Relaxed surfaces of HfTi2N2 (Immm)

Miller indices refer to the conventional cell with roughly a = 3.1 Å, b = 4.1 Å, c = 9.6 Å. A slab's termination, or an adsorbate's site, needn't be the most stable one. Unless it was free, the lattice is the bulk crystal's, which may come from another functional.

A (011) slab (3 Hf, 6 N and 6 Ti atoms), relaxed in r2SCAN:
15
Lattice="3.1175 0 0 1.5588 5.2248 0 0 0 24.9037" pbc="T T F"
Ti 3.118 4.354 7.602
N 1.559 3.061 7.932
Hf 3.118 1.678 8.658
N 1.559 0.148 9.292
Ti 1.559 4.085 9.861
Ti 1.559 0.755 11.266
N 1.559 4.692 11.829
Hf 3.118 3.228 12.452
N 1.559 1.764 13.075
Ti 3.118 0.477 13.638
Ti 1.559 2.371 15.042
N 3.118 1.084 15.612
Hf 3.118 4.778 16.246
N 1.559 3.396 16.972
Ti 3.118 2.103 17.302

A (011) slab with F added as an adsorbate (1 F, 9 Hf, 18 N and 18 Ti atoms), relaxed in r2SCAN with the first 24 atoms held:
46
Lattice="4.6763 5.2248 0 -4.6763 5.2248 0 0 0 24.9037" pbc="T T F"
Ti -3.118 4.354 6.352
Ti 0 4.354 6.352
Ti 3.118 4.354 6.352
N -1.559 3.061 6.682
N 1.559 3.061 6.682
N 0 8.285 6.682
Hf 0 1.678 7.408
Hf -1.559 6.903 7.408
Hf 1.559 6.903 7.408
N -3.118 5.373 8.042
N 0 5.373 8.042
N 3.118 5.373 8.042
Ti -1.559 4.085 8.611
Ti 1.559 4.085 8.611
Ti 0 9.31 8.611
Ti -3.118 5.979 10.016
Ti 0 5.979 10.016
Ti 3.118 5.979 10.016
N -1.559 4.692 10.579
N 1.559 4.692 10.579
N 0 9.917 10.579
Hf 0 3.228 11.202
Hf -1.559 8.453 11.202
Hf 1.559 8.453 11.202
N -1.559 1.764 11.82
N 1.559 1.764 11.814
N 0 6.989 11.82
Ti 0.003 0.471 12.387
Ti -1.562 5.696 12.387
Ti 1.559 5.698 12.379
Ti -1.552 2.358 13.787
Ti 1.559 2.365 13.774
Ti -0.007 7.582 13.787
N 0.018 1.072 14.384
N -1.577 6.297 14.384
N 1.559 6.299 14.356
Hf -3.118 4.727 14.899
Hf 0.008 4.753 14.938
Hf 3.109 4.753 14.938
N -1.555 3.399 15.716
N 1.559 3.403 15.694
N -0.004 8.624 15.716
Ti 1.559 7.333 16.034
Ti -0.003 2.116 16.051
Ti -1.556 7.34 16.051
F -3.118 6.056 16.81
